Relaxed structures from a DFT study of these cases:
- Cu in place of one Ni atom 0.1 Å below the Ni/Si-terminated NiSi(010) surface; axes b < a < c
- Cu in place of one Ni atom 1.6 Å below the Ni/Si-terminated NiSi(010) surface; axes b < a < c
- Cu in place of one Ni atom 3.3 Å below the Ni/Si-terminated NiSi(010) surface; axes b < a < c
- Cu in place of one Ni atom 5.0 Å below the Ni/Si-terminated NiSi(010) surface; axes b < a < c

They can include metastable forms, forms that only their symmetry keeps from distorting, and reference structures, such as a clean host or a free molecule. Many lattices were held, and may come from another functional. Learned potentials proposed many of the starting structures, and made any amorphous part.

A slab (1 Cu, 27 Ni and 28 Si atoms), relaxed in rev-vdW-DF2 with the first 16 atoms held:
56
Lattice="7.6088 0 0 -0.6272 7.5829 0 0 0 23.6" pbc="T T F"
Ni 6.301 1.15 5.5
Ni 0.941 2.583 5.5
Si 3.208 2.787 5.5
Si 6.317 3.427 5.5
Ni 2.183 4.942 5.5
Ni 4.431 6.374 5.5
Si 6.699 6.578 5.5
Si 2.199 7.218 5.5
Si 4.782 0.365 7.181
Si 0.283 1.005 7.181
Ni 2.55 1.209 7.181
Ni 4.799 2.641 7.181
Si 0.664 4.156 7.181
Si 3.774 4.796 7.181
Ni 6.041 5 7.181
Ni 0.681 6.433 7.181
Si 3.195 2.789 8.836
Si 6.322 3.415 8.836
Si 6.686 6.585 8.837
Si 2.205 7.21 8.839
Ni 6.29 1.141 8.866
Ni 0.93 2.572 8.874
Ni 2.174 4.933 8.869
Ni 4.421 6.365 8.878
Si 4.764 0.374 10.527
Si 0.283 0.988 10.528
Ni 2.556 1.213 10.524
Ni 4.801 2.645 10.519
Si 0.647 4.16 10.524
Si 3.774 4.769 10.523
Ni 6.047 4.997 10.519
Ni 0.68 6.441 10.514
Ni 6.297 1.139 12.204
Ni 0.94 2.575 12.176
Si 3.211 2.79 12.214
Si 6.312 3.4 12.194
Ni 2.173 4.934 12.178
Ni 4.423 6.362 12.157
Si 6.693 6.59 12.195
Si 2.204 7.211 12.2
Ni 6.029 4.994 13.804
Si 4.793 0.369 13.859
Si 0.317 0.982 13.871
Ni 2.576 1.2 13.877
Ni 4.789 2.657 13.913
Si 0.636 4.163 13.855
Si 3.767 4.82 13.88
Ni 0.67 6.442 13.866
Ni 0.884 2.561 15.404
Ni 2.119 4.934 15.413
Ni 4.447 6.369 15.424
Si 3.138 2.885 15.499
Si 2.294 7.192 15.517
Cu 6.299 1.133 15.56
Si 6.398 3.531 15.572
Si 6.725 6.47 15.595

A slab (1 Cu, 27 Ni and 28 Si atoms), relaxed in rev-vdW-DF2 with the first 16 atoms held:
56
Lattice="7.6088 0 0 -0.6272 7.5829 0 0 0 23.6" pbc="T T F"
Ni 6.301 1.15 5.5
Ni 0.941 2.583 5.5
Si 3.208 2.787 5.5
Si 6.317 3.427 5.5
Ni 2.183 4.942 5.5
Ni 4.431 6.374 5.5
Si 6.699 6.578 5.5
Si 2.199 7.218 5.5
Si 4.782 0.365 7.181
Si 0.283 1.005 7.181
Ni 2.55 1.209 7.181
Ni 4.799 2.641 7.181
Si 0.664 4.156 7.181
Si 3.774 4.796 7.181
Ni 6.041 5 7.181
Ni 0.681 6.433 7.181
Si 3.196 2.792 8.836
Si 6.323 3.417 8.838
Si 6.69 6.584 8.841
Si 2.204 7.199 8.831
Ni 6.294 1.142 8.875
Ni 0.928 2.572 8.875
Ni 2.171 4.929 8.862
Ni 4.423 6.365 8.873
Si 4.766 0.369 10.526
Si 0.286 0.979 10.538
Ni 2.551 1.203 10.502
Ni 4.803 2.648 10.518
Si 0.647 4.163 10.527
Si 3.772 4.776 10.518
Ni 6.047 5.003 10.519
Ni 0.684 6.438 10.526
Ni 6.31 1.14 12.199
Ni 0.917 2.584 12.18
Si 3.164 2.797 12.159
Si 6.321 3.427 12.203
Ni 2.173 4.946 12.185
Ni 4.436 6.347 12.158
Si 6.707 6.553 12.232
Si 2.188 7.222 12.213
Si 4.807 0.363 13.795
Ni 4.753 2.64 13.777
Si 0.255 1.038 13.938
Ni 2.563 1.221 13.859
Si 0.671 4.209 13.884
Si 3.771 4.776 13.88
Ni 6.04 4.933 13.927
Ni 0.68 6.477 13.921
Ni 0.949 2.593 15.38
Si 6.376 3.079 15.393
Ni 2.182 4.95 15.431
Ni 4.399 6.375 15.39
Si 6.563 6.722 15.433
Si 3.178 2.891 15.596
Si 2.3 7.244 15.581
Cu 4.813 1.28 16.031

A slab (1 Cu, 27 Ni and 28 Si atoms), relaxed in rev-vdW-DF2 with the first 16 atoms held:
56
Lattice="7.6088 0 0 -0.6272 7.5829 0 0 0 23.6" pbc="T T F"
Ni 6.301 1.15 5.5
Ni 0.941 2.583 5.5
Si 3.208 2.787 5.5
Si 6.317 3.427 5.5
Ni 2.183 4.942 5.5
Ni 4.431 6.374 5.5
Si 6.699 6.578 5.5
Si 2.199 7.218 5.5
Si 4.782 0.365 7.181
Si 0.283 1.005 7.181
Ni 2.55 1.209 7.181
Ni 4.799 2.641 7.181
Si 0.664 4.156 7.181
Si 3.774 4.796 7.181
Ni 6.041 5 7.181
Ni 0.681 6.433 7.181
Si 3.193 2.788 8.837
Si 6.327 3.419 8.835
Si 6.686 6.582 8.836
Si 2.201 7.208 8.841
Ni 6.294 1.141 8.875
Ni 0.932 2.571 8.873
Ni 2.172 4.931 8.873
Ni 4.421 6.366 8.87
Si 4.758 0.364 10.525
Si 0.293 0.984 10.527
Ni 2.557 1.205 10.537
Ni 4.805 2.648 10.503
Si 0.638 4.154 10.529
Si 3.782 4.784 10.52
Ni 6.049 5.004 10.523
Ni 0.678 6.434 10.52
Ni 6.284 1.15 12.156
Ni 0.934 2.575 12.191
Si 3.214 2.822 12.166
Si 6.315 3.422 12.208
Ni 2.17 4.924 12.178
Ni 4.427 6.362 12.184
Si 6.693 6.585 12.212
Si 2.208 7.18 12.194
Si 4.827 0.359 13.886
Si 0.212 1.017 13.887
Cu 2.544 1.238 13.895
Ni 4.771 2.642 13.872
Si 0.665 4.172 13.884
Si 3.774 4.783 13.886
Ni 6.049 4.986 13.877
Ni 0.667 6.46 13.885
Ni 0.94 2.562 15.418
Ni 2.159 4.914 15.434
Ni 4.409 6.339 15.433
Ni 6.257 1.138 15.478
Si 6.388 3.404 15.533
Si 6.665 6.656 15.536
Si 3.228 2.897 15.626
Si 2.274 7.172 15.593

A slab (1 Cu, 27 Ni and 28 Si atoms), relaxed in rev-vdW-DF2 with the first 16 atoms held:
56
Lattice="7.6088 0 0 -0.6272 7.5829 0 0 0 23.6" pbc="T T F"
Ni 6.301 1.15 5.5
Ni 0.941 2.583 5.5
Si 3.208 2.787 5.5
Si 6.317 3.427 5.5
Ni 2.183 4.942 5.5
Ni 4.431 6.374 5.5
Si 6.699 6.578 5.5
Si 2.199 7.218 5.5
Si 4.782 0.365 7.181
Si 0.283 1.005 7.181
Ni 2.55 1.209 7.181
Ni 4.799 2.641 7.181
Si 0.664 4.156 7.181
Si 3.774 4.796 7.181
Ni 6.041 5 7.181
Ni 0.681 6.433 7.181
Si 3.19 2.789 8.838
Si 6.323 3.419 8.837
Si 6.686 6.575 8.834
Si 2.208 7.212 8.841
Ni 6.286 1.142 8.86
Ni 0.93 2.576 8.889
Ni 2.176 4.935 8.871
Ni 4.42 6.363 8.875
Si 4.769 0.365 10.531
Si 0.276 0.951 10.491
Ni 2.557 1.209 10.54
Ni 4.804 2.639 10.501
Si 0.632 4.189 10.512
Si 3.774 4.772 10.532
Ni 6.042 5.01 10.525
Ni 0.691 6.448 10.525
Ni 6.315 1.152 12.187
Cu 0.95 2.546 12.204
Si 3.267 2.792 12.217
Si 6.262 3.432 12.212
Ni 2.172 4.919 12.191
Ni 4.431 6.368 12.184
Si 6.699 6.592 12.217
Si 2.212 7.201 12.216
Si 4.802 0.366 13.886
Si 0.27 0.965 13.942
Ni 2.561 1.197 13.87
Ni 4.792 2.642 13.917
Si 0.658 4.215 13.932
Si 3.777 4.804 13.893
Ni 6.045 4.999 13.879
Ni 0.679 6.458 13.895
Ni 0.922 2.566 15.416
Ni 4.41 6.355 15.446
Ni 6.267 1.12 15.471
Si 3.165 2.853 15.535
Si 6.395 3.399 15.53
Ni 2.178 4.932 15.459
Si 2.282 7.207 15.541
Si 6.667 6.623 15.572

A slab (1 Cu, 27 Ni and 28 Si atoms), relaxed in rev-vdW-DF2 with the first 16 atoms held:
56
Lattice="7.6088 0 0 -0.6272 7.5829 0 0 0 23.6" pbc="T T F"
Ni 6.301 1.15 5.5
Ni 0.941 2.583 5.5
Si 3.208 2.787 5.5
Si 6.317 3.427 5.5
Ni 2.183 4.942 5.5
Ni 4.431 6.374 5.5
Si 6.699 6.578 5.5
Si 2.199 7.218 5.5
Si 4.782 0.365 7.181
Si 0.283 1.005 7.181
Ni 2.55 1.209 7.181
Ni 4.799 2.641 7.181
Si 0.664 4.156 7.181
Si 3.774 4.796 7.181
Ni 6.041 5 7.181
Ni 0.681 6.433 7.181
Si 3.201 2.823 8.807
Si 6.312 3.424 8.848
Si 6.691 6.584 8.845
Si 2.216 7.177 8.813
Ni 6.284 1.15 8.854
Ni 0.926 2.574 8.889
Ni 2.162 4.923 8.882
Ni 4.426 6.357 8.878
Si 4.814 0.355 10.538
Si 0.217 0.983 10.539
Cu 2.535 1.239 10.537
Ni 4.776 2.638 10.533
Si 0.63 4.169 10.537
Si 3.772 4.765 10.537
Ni 6.04 5.001 10.535
Ni 0.683 6.457 10.533
Ni 6.285 1.152 12.225
Ni 0.93 2.577 12.18
Si 6.306 3.423 12.222
Ni 2.165 4.923 12.193
Ni 4.427 6.359 12.196
Si 6.692 6.582 12.223
Si 3.212 2.827 12.268
Si 2.213 7.173 12.252
Si 4.781 0.371 13.905
Si 0.294 1.007 13.897
Ni 2.557 1.197 13.869
Ni 4.793 2.652 13.917
Si 0.663 4.157 13.893
Si 3.778 4.811 13.907
Ni 6.047 4.99 13.892
Ni 0.661 6.433 13.896
Ni 6.286 1.129 15.443
Ni 0.922 2.557 15.444
Ni 2.155 4.918 15.446
Si 3.167 2.852 15.541
Si 6.401 3.403 15.544
Ni 4.404 6.359 15.454
Si 6.659 6.644 15.54
Si 2.258 7.193 15.536
